Relaxed point defects in Ga2Ge3Zn3N8 (P-4)

Each is one defect in a periodic cell, named by the atoms that it adds and removes. Nearby atoms may have rearranged, and its site needn't be the most stable one. Unless it was free, the lattice is the bulk crystal's, which may come from another functional.

Ge in place of one N atom (Ga10Ge16N39Zn15, charge +5), loosely relaxed in r2SCAN:
80
Lattice="0 4.5346 8.8111 9.0693 -4.5346 0 4.5346 9.0693 0" pbc="T T T"
Ga 9.06 4.548 0.009
Ga 6.836 6.798 0.007
N 1.279 1.019 1.028
N 3.349 -1.081 1.083
N 7.844 -1.022 1.055
N 5.756 1.09 1.077
N 10.275 1.102 1.121
N 3.379 3.432 1.067
N 7.869 3.473 1.091
N 12.414 3.479 1.108
N 5.755 5.616 1.089
N 10.288 5.636 1.085
Zn 8.997 -2.377 1.656
Ge 2.486 4.696 2.004
Ge 6.779 0.022 2.182
Zn 4.585 2.263 2.194
Zn 9.102 2.353 2.195
Ge 6.822 4.55 2.201
Ge 11.325 4.558 2.169
Zn 4.569 6.806 2.166
Zn 9.061 6.802 2.19
Ge 6.832 9.029 2.191
N 5.7 -1.002 3.284
N 3.443 0.969 3.261
N 7.92 1.084 3.257
N 5.67 3.548 3.283
N 10.258 3.571 3.319
N 3.361 5.537 3.339
N 7.951 5.545 3.299
N 5.703 8.019 3.291
N 12.523 5.574 3.363
Ge 9.265 -2.054 3.986
Ge 4.574 -0.022 4.396
Zn 11.329 2.295 4.394
Zn 6.747 2.369 4.426
Ge 4.571 4.547 4.4
Ge 9.066 4.543 4.403
Zn 6.843 6.773 4.399
Zn 11.137 6.761 4.397
Ge 4.532 8.89 4.397
Zn 2.617 2.087 4.545
Ge 8.795 0.399 4.657
N 8.128 -1.205 5.397
N 5.45 10.313 5.353
N 5.555 1.16 5.481
N 3.539 3.429 5.508
N 8.069 3.398 5.503
N 5.56 5.686 5.477
N 10.065 5.65 5.538
N 3.514 7.897 5.533
N 8.082 7.927 5.475
N 10.103 1.221 5.57
Ge 4.558 2.286 6.619
Zn 2.292 4.545 6.616
Zn 11.342 4.536 6.606
Zn 6.809 4.567 6.591
Ge 4.562 6.771 6.6
Ge 9.063 6.804 6.605
Zn 6.9 9.004 6.643
Ge 9.072 2.371 6.679
Zn 11.228 9.154 6.701
Ge 4.544 11.322 6.715
N 8.006 1.214 7.706
N 5.62 3.357 7.689
N 3.486 5.736 7.698
N 7.993 5.765 7.706
N 5.636 7.874 7.664
N 10.146 7.865 7.712
N 3.458 10.268 7.733
N 7.998 10.287 7.687
N 5.642 12.392 7.696
N 10.17 3.366 7.77
Ga 6.756 2.289 8.77
Ga 4.547 4.541 8.809
Ga 9.072 4.601 8.786
Ga 2.322 6.793 8.763
Ga 6.817 6.818 8.807
Ga 11.347 6.85 8.799
Ga 4.614 9.066 8.779
Ga 4.548 13.565 8.767

Ge in place of one N atom (Ga10Ge16N39Zn15, charge -1), loosely relaxed in r2SCAN:
80
Lattice="0 4.5346 8.8111 9.0693 -4.5346 0 4.5346 9.0693 0" pbc="T T T"
Ga 6.762 -2.27 0.009
Ga 9.082 0.023 0.041
Ga 2.286 2.292 0.001
Ga 6.795 2.255 0.008
Ga 9.043 4.523 0.007
N 7.793 -1.045 1.047
N 1.242 1.003 1.008
N 10.297 1.163 1.043
N 3.42 3.502 0.996
N 3.343 -1.078 1.096
N 5.73 1.08 1.105
N 7.838 3.46 1.1
N 12.399 3.464 1.065
N 5.769 5.634 1.066
N 10.26 5.583 1.103
Zn 8.875 -2.46 2.003
Ge 2.373 4.626 2.105
Ge 2.287 0.012 2.203
Ge 6.794 0.009 2.217
Zn 9.042 2.235 2.21
Zn 4.516 2.297 2.196
Ge 6.79 4.548 2.197
Ge 11.294 4.467 2.201
Zn 4.583 6.847 2.171
Zn 9.073 6.797 2.209
N 5.72 -1.059 3.308
N 3.488 0.941 3.3
N 7.833 1.085 3.332
Ge 1.149 3.235 3.311
N 10.162 3.487 3.313
N 5.653 3.559 3.298
N 7.923 5.544 3.304
N 12.399 5.45 3.308
N 3.462 5.642 3.284
N 5.702 8.078 3.305
Zn 11.312 2.243 4.41
Zn 6.752 2.327 4.42
Ge 9.056 4.531 4.407
Ge 4.527 4.571 4.393
Zn 6.809 6.807 4.401
Zn 11.379 6.779 4.411
Ge 9.132 9.019 4.404
Ge 4.534 9.052 4.4
Ge 8.96 0.089 4.501
Zn 2.479 2.065 4.613
N 5.548 1.147 5.506
N 8.031 3.425 5.522
N 5.557 5.69 5.498
N 10.078 5.666 5.498
N 3.514 7.914 5.497
N 8.085 7.91 5.491
N 10.034 1.223 5.574
N 3.593 3.427 5.556
N 12.5 7.944 5.594
N 5.529 10.12 5.571
Ge 4.569 2.279 6.623
Zn 11.342 4.531 6.599
Zn 2.251 4.555 6.568
Zn 6.789 4.56 6.624
Ge 4.539 6.805 6.594
Ge 9.072 6.786 6.606
Zn 6.843 9.029 6.615
Ge 4.531 11.338 6.572
Ge 9.045 2.333 6.656
Zn 11.301 9.098 6.652
N 7.978 1.236 7.738
N 5.614 3.334 7.73
N 10.145 3.365 7.749
N 7.997 5.748 7.725
N 3.462 5.751 7.699
N 5.646 7.838 7.689
N 10.111 7.877 7.708
N 3.464 10.288 7.688
N 8.006 10.285 7.706
N 5.624 12.379 7.669
Ga 4.591 9.094 8.738
Ga 0.009 4.51 8.753
Ga 4.53 4.551 8.809
Ga 11.347 6.833 8.753
Ga 6.821 11.361 8.789

Ge in place of one N atom (Ga10Ge16N39Zn15, charge +4, atomic moments summing to 0.7 μB), loosely relaxed in r2SCAN:
80
Lattice="0 4.5346 8.8111 9.0693 -4.5346 0 4.5346 9.0693 0" pbc="T T T"
Ga 11.346 2.277 0.011
Ga 4.573 4.538 0.007
Ga 6.839 6.798 0.001
N 7.838 -1.023 1.048
N 1.276 1.02 1.026
N 3.351 -1.079 1.083
N 5.759 1.092 1.081
N 10.285 1.102 1.12
N 3.364 3.464 1.092
N 7.869 3.481 1.083
N 12.416 3.475 1.096
N 5.767 5.622 1.082
N 10.286 5.629 1.083
Zn 8.984 -2.385 1.656
Ge 6.785 0.023 2.184
Zn 4.576 2.285 2.182
Zn 9.099 2.336 2.165
Ge 11.313 4.528 2.165
Ge 2.329 4.572 2.194
Ge 6.821 4.554 2.197
Zn 4.558 6.788 2.163
Zn 9.063 6.8 2.189
Ge 6.831 9.034 2.19
N 5.699 -1.001 3.285
N 3.443 0.976 3.261
N 7.917 1.088 3.259
N 10.236 3.55 3.314
N 5.68 3.554 3.291
N 7.952 5.547 3.3
N 3.415 5.583 3.318
N 5.708 8.021 3.289
N 12.471 5.513 3.37
Ge 9.231 -2.079 3.956
Ge 4.574 -0.014 4.396
Zn 11.355 2.294 4.379
Zn 6.759 2.362 4.423
Ge 9.065 4.536 4.401
Ge 4.572 4.58 4.389
Zn 6.845 6.778 4.402
Zn 11.14 6.757 4.394
Ge 4.525 8.877 4.393
Zn 2.603 2.127 4.515
Ge 8.895 0.371 4.581
N 5.454 10.314 5.344
N 8.14 -1.183 5.396
N 5.56 1.162 5.479
N 3.546 3.443 5.501
N 8.068 3.399 5.507
N 10.062 5.65 5.536
N 5.571 5.695 5.494
N 3.516 7.899 5.547
N 8.085 7.932 5.478
N 10.118 1.236 5.569
Ge 4.561 2.294 6.606
Zn 11.339 4.536 6.613
Zn 2.299 4.558 6.615
Zn 6.815 4.569 6.597
Ge 4.566 6.78 6.615
Ge 9.069 6.808 6.61
Zn 6.888 9.015 6.639
Ge 9.073 2.365 6.675
Zn 11.259 9.135 6.669
Ge 4.546 11.326 6.708
N 8.007 1.213 7.702
N 5.62 3.356 7.69
N 3.484 5.745 7.71
N 7.994 5.771 7.71
N 5.628 7.892 7.679
N 10.164 7.863 7.706
N 3.462 10.273 7.722
N 8.004 10.294 7.677
N 5.649 12.397 7.69
N 10.165 3.364 7.771
Ga 6.757 2.281 8.766
Ga 4.548 4.546 8.809
Ga 9.088 4.615 8.802
Ga 2.334 6.822 8.791
Ga 6.813 6.827 8.805
Ga 9.068 9.079 8.804
Ga 4.546 13.563 8.765

Ge in place of one Zn atom (Ga10Ge16N40Zn14, charge +2), relaxed in r2SCAN:
80
Lattice="0 4.5346 8.8111 9.0693 -4.5346 0 4.5346 9.0693 0" pbc="T T T"
Ga 9.073 4.517 0.014
Ga 6.806 6.806 0.02
N 3.33 -1.051 1.116
N 7.857 -1.075 1.098
N 1.207 1.091 1.089
N 5.742 1.072 1.102
N 10.283 1.051 1.108
N 3.341 3.447 1.086
N 7.858 3.446 1.102
N 12.395 3.458 1.097
N 5.748 5.607 1.104
N 10.275 5.616 1.096
Zn 9.041 -2.277 2.171
Ge 6.803 -0.002 2.207
Zn 4.57 2.279 2.176
Zn 9.078 2.269 2.21
Ge 2.306 4.538 2.177
Ge 6.811 4.529 2.207
Ge 11.331 4.537 2.2
Zn 4.536 6.801 2.197
Zn 9.066 6.796 2.211
Ge 6.768 9.066 2.182
N 5.649 -0.984 3.306
N 7.959 0.98 3.304
N 5.681 3.506 3.311
N 10.216 3.528 3.306
N 3.388 5.542 3.308
N 7.926 5.541 3.309
N 12.463 5.559 3.304
N 5.685 8.061 3.31
N 3.319 1.082 3.366
N 1.222 3.454 3.365
Ge 9.065 0.009 4.437
Ge 2.268 2.266 4.405
Zn 6.827 2.258 4.403
Zn 11.341 2.287 4.399
Ge 4.546 4.539 4.366
Ge 9.072 4.535 4.4
Zn 6.803 6.781 4.402
Zn 11.319 6.806 4.399
Ge 4.526 9.064 4.366
Ge 9.078 9.058 4.438
N 3.456 3.315 5.441
N 5.615 10.287 5.444
N 8.06 -1.148 5.497
N 5.546 1.147 5.498
N 10.095 1.145 5.496
N 8.064 3.389 5.492
N 5.521 5.648 5.493
N 10.078 5.681 5.493
N 8.048 7.924 5.5
N 3.552 7.955 5.495
Ge 4.541 2.23 6.628
Ge 9.071 2.275 6.598
Zn 6.807 4.527 6.587
Zn 11.334 4.541 6.587
Zn 2.256 4.559 6.626
Ge 4.538 6.802 6.59
Ge 9.068 6.789 6.603
Zn 6.822 9.04 6.634
Zn 11.333 9.064 6.617
Ge 4.53 11.373 6.627
N 7.991 1.216 7.702
N 5.589 3.329 7.692
N 10.152 3.329 7.702
N 3.464 5.741 7.695
N 7.986 5.736 7.707
N 10.144 7.848 7.712
N 5.613 7.857 7.698
N 3.48 10.274 7.694
N 7.985 10.272 7.726
N 5.623 12.404 7.721
Ga 9.055 0.01 8.808
Ga 6.795 2.267 8.802
Ga 4.536 4.541 8.807
Ga 9.066 4.53 8.799
Ga 2.271 6.806 8.789
Ga 6.807 6.797 8.807
Ga 11.34 6.795 8.809
Ga 4.551 9.07 8.803

Ge in place of one Ga atom (Ga19Ge31N80Zn30, charge +1), relaxed in r2SCAN:
160
Lattice="4.5346 9.0693 -8.8111 4.5346 9.0693 8.8111 9.0693 -4.5346 -8.8111" pbc="T T T"
N 12.467 5.55 -14.32
Zn 11.338 2.269 -13.219
Ge 13.604 4.543 -13.218
Zn 11.335 6.802 -13.215
N 10.085 1.138 -12.115
N 12.596 3.397 -12.127
N 10.078 5.679 -12.122
N 12.59 7.927 -12.119
Ge 9.073 2.269 -11.019
Zn 11.337 4.537 -11.024
Ge 9.067 6.8 -11.018
Ge 13.603 6.804 -11.017
Zn 11.339 9.071 -11.018
N 10.178 -1.242 -9.884
N 10.147 3.326 -9.911
N 7.993 5.742 -9.911
N 12.526 5.745 -9.911
N 10.138 7.868 -9.91
N 14.679 7.862 -9.909
N 12.529 10.28 -9.912
Ga 9.059 0.013 -8.797
Ga 6.802 2.266 -8.811
Ga 11.338 2.276 -8.81
Ga 9.069 4.533 -8.81
Ga 13.603 4.537 -8.812
Ga 6.801 6.793 -8.812
Ga 11.338 6.803 -8.812
Ga 9.082 9.056 -8.794
Ga 13.605 9.071 -8.811
Ga 11.345 11.335 -8.812
Ga 15.874 11.337 -8.812
N 7.86 -1.075 -7.715
N 10.28 1.075 -7.713
N 7.861 3.456 -7.713
N 12.395 3.46 -7.71
N 5.745 5.609 -7.711
N 10.278 5.613 -7.714
N 7.859 7.994 -7.713
N 12.396 7.994 -7.713
N 10.28 10.144 -7.714
N 14.815 10.149 -7.713
N 5.777 10.177 -7.738
N 12.396 12.526 -7.712
N 16.937 12.536 -7.713
Zn 9.05 -2.253 -6.588
Ge 6.795 0.002 -6.6
Ge 11.315 0.003 -6.592
Zn 9.064 2.272 -6.594
Ge 6.803 4.532 -6.603
Ge 11.336 4.538 -6.603
Zn 4.536 6.8 -6.604
Zn 9.075 6.796 -6.594
Zn 13.606 6.801 -6.602
Ge 6.825 9.066 -6.592
Ge 11.344 9.066 -6.599
Zn 9.089 11.323 -6.587
Zn 13.607 11.336 -6.6
Ge 15.869 13.607 -6.604
N 5.673 -1.009 -5.496
N 10.206 -1.016 -5.498
N 7.923 1.01 -5.498
N 5.676 3.523 -5.498
N 10.213 3.524 -5.502
N 3.393 5.549 -5.504
N 7.927 5.545 -5.501
N 12.463 5.547 -5.498
N 5.676 8.075 -5.517
N 10.216 8.058 -5.497
N 14.748 8.06 -5.503
N 7.934 10.086 -5.497
N 12.466 10.077 -5.496
N 10.208 12.589 -5.509
N 14.748 12.595 -5.501
Ge 4.527 -0.001 -4.405
Ge 9.062 0.001 -4.398
Zn 6.798 2.267 -4.399
Zn 11.338 2.263 -4.412
Ge 4.536 4.542 -4.413
Ge 9.07 4.535 -4.406
Zn 6.802 6.807 -4.411
Zn 11.342 6.802 -4.398
Ge 9.078 9.068 -4.398
Ge 13.612 9.069 -4.405
Zn 6.802 11.337 -4.393
Zn 11.339 11.336 -4.405
Ge 9.07 13.596 -4.406
Ge 13.604 13.604 -4.406
N 3.52 -1.137 -3.302
N 5.53 1.14 -3.295
N 10.082 1.141 -3.313
N 3.518 3.399 -3.314
N 8.06 3.391 -3.31
N 12.594 3.388 -3.314
N 5.545 5.681 -3.314
N 10.08 5.678 -3.31
N 8.058 7.928 -3.312
N 12.61 7.93 -3.294
N 5.544 10.212 -3.309
N 10.084 10.212 -3.308
N 8.06 12.462 -3.309
N 12.596 12.459 -3.311
N 10.078 14.742 -3.315
Zn 2.256 -0.016 -2.223
Ge 4.538 2.29 -2.22
Ge 9.074 2.268 -2.208
Zn 6.809 4.539 -2.218
Zn 11.332 4.529 -2.218
Zn 2.28 4.554 -2.223
Ge 4.537 6.809 -2.213
Ge 9.066 6.801 -2.208
Ge 13.602 6.779 -2.22
Zn 6.803 9.07 -2.21
Zn 11.334 9.069 -2.207
Ge 9.07 11.335 -2.206
Zn 6.802 13.603 -2.208
Zn 11.338 13.601 -2.212
Ge 9.068 15.865 -2.212
N 3.428 1.242 -1.072
N 5.61 3.324 -1.099
N 10.148 3.327 -1.099
N 3.459 5.745 -1.097
N 7.991 5.742 -1.099
N 12.53 5.745 -1.099
N 5.609 7.861 -1.1
N 10.144 7.86 -1.101
N 7.993 10.278 -1.099
N 12.536 10.271 -1.099
N 10.149 12.393 -1.1
N 7.996 14.813 -1.099
N 10.146 16.93 -1.097
Ge 2.268 2.268 0
Ga 4.548 4.546 -0.017
Ga 9.069 4.533 -0.001
Ga 13.592 4.524 -0.015
Ga 6.8 6.802 -0.003
Ga 11.328 6.804 -0.002
Ga 9.066 9.07 0
Ga 6.801 11.337 0
Ga 9.072 13.601 0
N 3.294 3.427 1.072
N 5.737 5.603 1.097
N 10.278 5.612 1.098
N 7.858 7.99 1.098
N 5.743 10.144 1.098
N 10.278 10.144 1.098
N 7.861 12.528 1.098
Ge 6.804 4.532 2.207
Zn 4.534 6.803 2.208
Zn 9.066 6.802 2.211
Ge 6.8 9.068 2.205
Zn 9.068 11.337 2.208
Ge 6.804 13.606 2.204
N 3.395 5.529 3.294
N 7.925 5.544 3.311
N 5.677 8.054 3.308
N 7.927 10.078 3.308
Zn 6.801 6.801 4.406
Ge 4.534 9.062 4.398
Zn 6.803 11.337 4.393
N 5.552 10.206 5.497

Ga in place of one Ge atom (Ga21Ge29N80Zn30, charge -1), relaxed in r2SCAN:
160
Lattice="4.5346 9.0693 -8.8111 4.5346 9.0693 8.8111 9.0693 -4.5346 -8.8111" pbc="T T T"
N 12.434 5.578 -14.347
Zn 11.349 2.28 -13.205
Zn 11.349 6.79 -13.227
N 10.074 1.138 -12.122
N 12.561 3.365 -12.085
N 10.08 5.677 -12.117
N 12.595 7.93 -12.117
Zn 11.338 0.005 -11.019
Ge 9.071 2.268 -11.019
Zn 11.352 4.527 -11.026
Ge 9.074 6.801 -11.02
Ge 13.625 6.799 -11.022
Zn 11.342 9.067 -11.028
N 10.145 -1.209 -9.91
N 10.139 3.322 -9.901
N 7.997 5.743 -9.911
N 12.532 5.751 -9.904
N 10.151 7.862 -9.914
N 14.677 7.878 -9.893
N 12.526 10.28 -9.909
Ga 9.064 0.001 -8.812
Ga 6.801 2.268 -8.811
Ga 11.338 2.262 -8.812
Ga 9.069 4.531 -8.81
Ga 6.807 6.805 -8.81
Ga 11.342 6.802 -8.815
Ga 4.534 9.07 -8.804
Ga 9.074 9.07 -8.817
Ga 13.603 9.075 -8.805
Ga 15.871 11.342 -8.807
N 7.855 -1.07 -7.721
N 10.276 1.073 -7.711
N 7.86 3.456 -7.709
N 12.395 3.457 -7.711
N 5.748 5.606 -7.721
N 10.279 5.611 -7.713
N 7.877 7.996 -7.729
N 12.392 7.997 -7.708
N 5.75 10.142 -7.719
N 10.279 10.148 -7.713
N 14.812 10.152 -7.708
N 12.394 12.526 -7.713
N 16.922 12.532 -7.718
Zn 9.062 -2.282 -6.596
Ge 6.802 -0.001 -6.603
Zn 9.069 2.264 -6.599
Ge 6.801 4.537 -6.603
Ge 11.337 4.534 -6.605
Zn 4.542 6.818 -6.596
Zn 9.065 6.804 -6.603
Zn 13.603 6.804 -6.601
Ge 6.798 9.049 -6.6
Ge 11.332 9.07 -6.601
Ge 15.872 9.075 -6.601
Zn 9.066 11.332 -6.594
Zn 13.607 11.342 -6.594
Ge 15.875 13.625 -6.599
N 5.671 -1.005 -5.5
N 10.211 -1.011 -5.504
N 7.928 1.008 -5.5
N 5.676 3.528 -5.5
N 10.214 3.522 -5.501
N 3.392 5.546 -5.504
N 7.932 5.541 -5.501
N 12.462 5.545 -5.5
N 5.705 8.027 -5.536
N 10.21 8.058 -5.498
N 14.743 8.061 -5.501
N 7.929 10.079 -5.505
N 12.459 10.08 -5.5
N 10.214 12.594 -5.5
N 14.744 12.595 -5.505
Ge 4.535 0.003 -4.407
Ge 9.069 -0.009 -4.405
Zn 6.802 2.268 -4.409
Zn 11.339 2.264 -4.406
Ge 4.534 4.545 -4.405
Ge 9.069 4.533 -4.407
Zn 6.789 6.815 -4.416
Zn 11.333 6.801 -4.404
Ga 4.535 9.069 -4.405
Ge 9.059 9.069 -4.406
Ge 13.601 9.07 -4.404
Zn 6.789 11.325 -4.394
Zn 11.337 11.337 -4.401
Ge 9.072 13.604 -4.404
Ge 13.613 13.605 -4.406
N 3.526 -1.139 -3.309
N 5.545 1.145 -3.311
N 10.081 1.141 -3.313
N 3.523 3.395 -3.312
N 8.059 3.391 -3.311
N 12.594 3.393 -3.31
N 5.543 5.675 -3.307
N 10.078 5.675 -3.309
N 8.058 7.928 -3.306
N 12.59 7.925 -3.31
N 5.577 10.24 -3.275
N 10.077 10.211 -3.311
N 8.064 12.468 -3.31
N 12.596 12.463 -3.311
N 10.083 14.749 -3.31
Zn 2.269 0.001 -2.21
Ge 4.534 2.272 -2.21
Ge 9.069 2.263 -2.21
Zn 6.797 4.538 -2.217
Zn 11.335 4.535 -2.209
Ge 4.514 6.806 -2.211
Ge 9.064 6.804 -2.21
Ge 13.602 6.802 -2.206
Zn 6.786 9.078 -2.216
Zn 11.332 9.07 -2.211
Ge 9.067 11.337 -2.208
Zn 6.8 13.6 -2.208
Zn 11.341 13.605 -2.212
Ge 9.071 15.872 -2.206
N 3.461 1.212 -1.103
N 5.612 3.325 -1.099
N 10.142 3.324 -1.103
N 3.461 5.728 -1.082
N 7.988 5.743 -1.103
N 12.526 5.744 -1.1
N 5.606 7.854 -1.093
N 10.142 7.863 -1.1
N 7.999 10.283 -1.09
N 12.524 10.279 -1.102
N 10.148 12.396 -1.102
N 7.994 14.815 -1.099
N 10.147 16.93 -1.1
Ga 2.267 2.263 0.004
Ga 6.802 2.268 0
Ga 4.535 4.53 0.006
Ga 9.064 4.534 -0.006
Ga 6.796 6.803 -0.004
Ga 11.331 6.801 0.001
Ga 4.534 9.07 -0.007
Ga 9.069 9.074 0.001
Ga 6.799 11.343 -0.001
Ga 9.073 13.604 -0.001
N 3.326 3.454 1.103
N 5.746 5.609 1.103
N 10.262 5.609 1.082
N 7.859 7.994 1.099
N 5.743 10.148 1.1
N 10.278 10.149 1.102
N 7.862 12.532 1.1
Ge 2.266 4.53 2.21
Ge 6.806 4.536 2.21
Zn 4.535 6.801 2.21
Zn 9.074 6.801 2.208
Ge 6.801 9.071 2.206
Zn 9.069 11.342 2.212
N 3.395 5.544 3.31
N 7.929 5.547 3.312
N 5.677 8.06 3.31
N 7.924 10.083 3.31
Zn 6.806 6.804 4.407
Ge 4.535 9.07 4.406
Zn 6.8 11.341 4.405
N 5.544 10.212 5.501
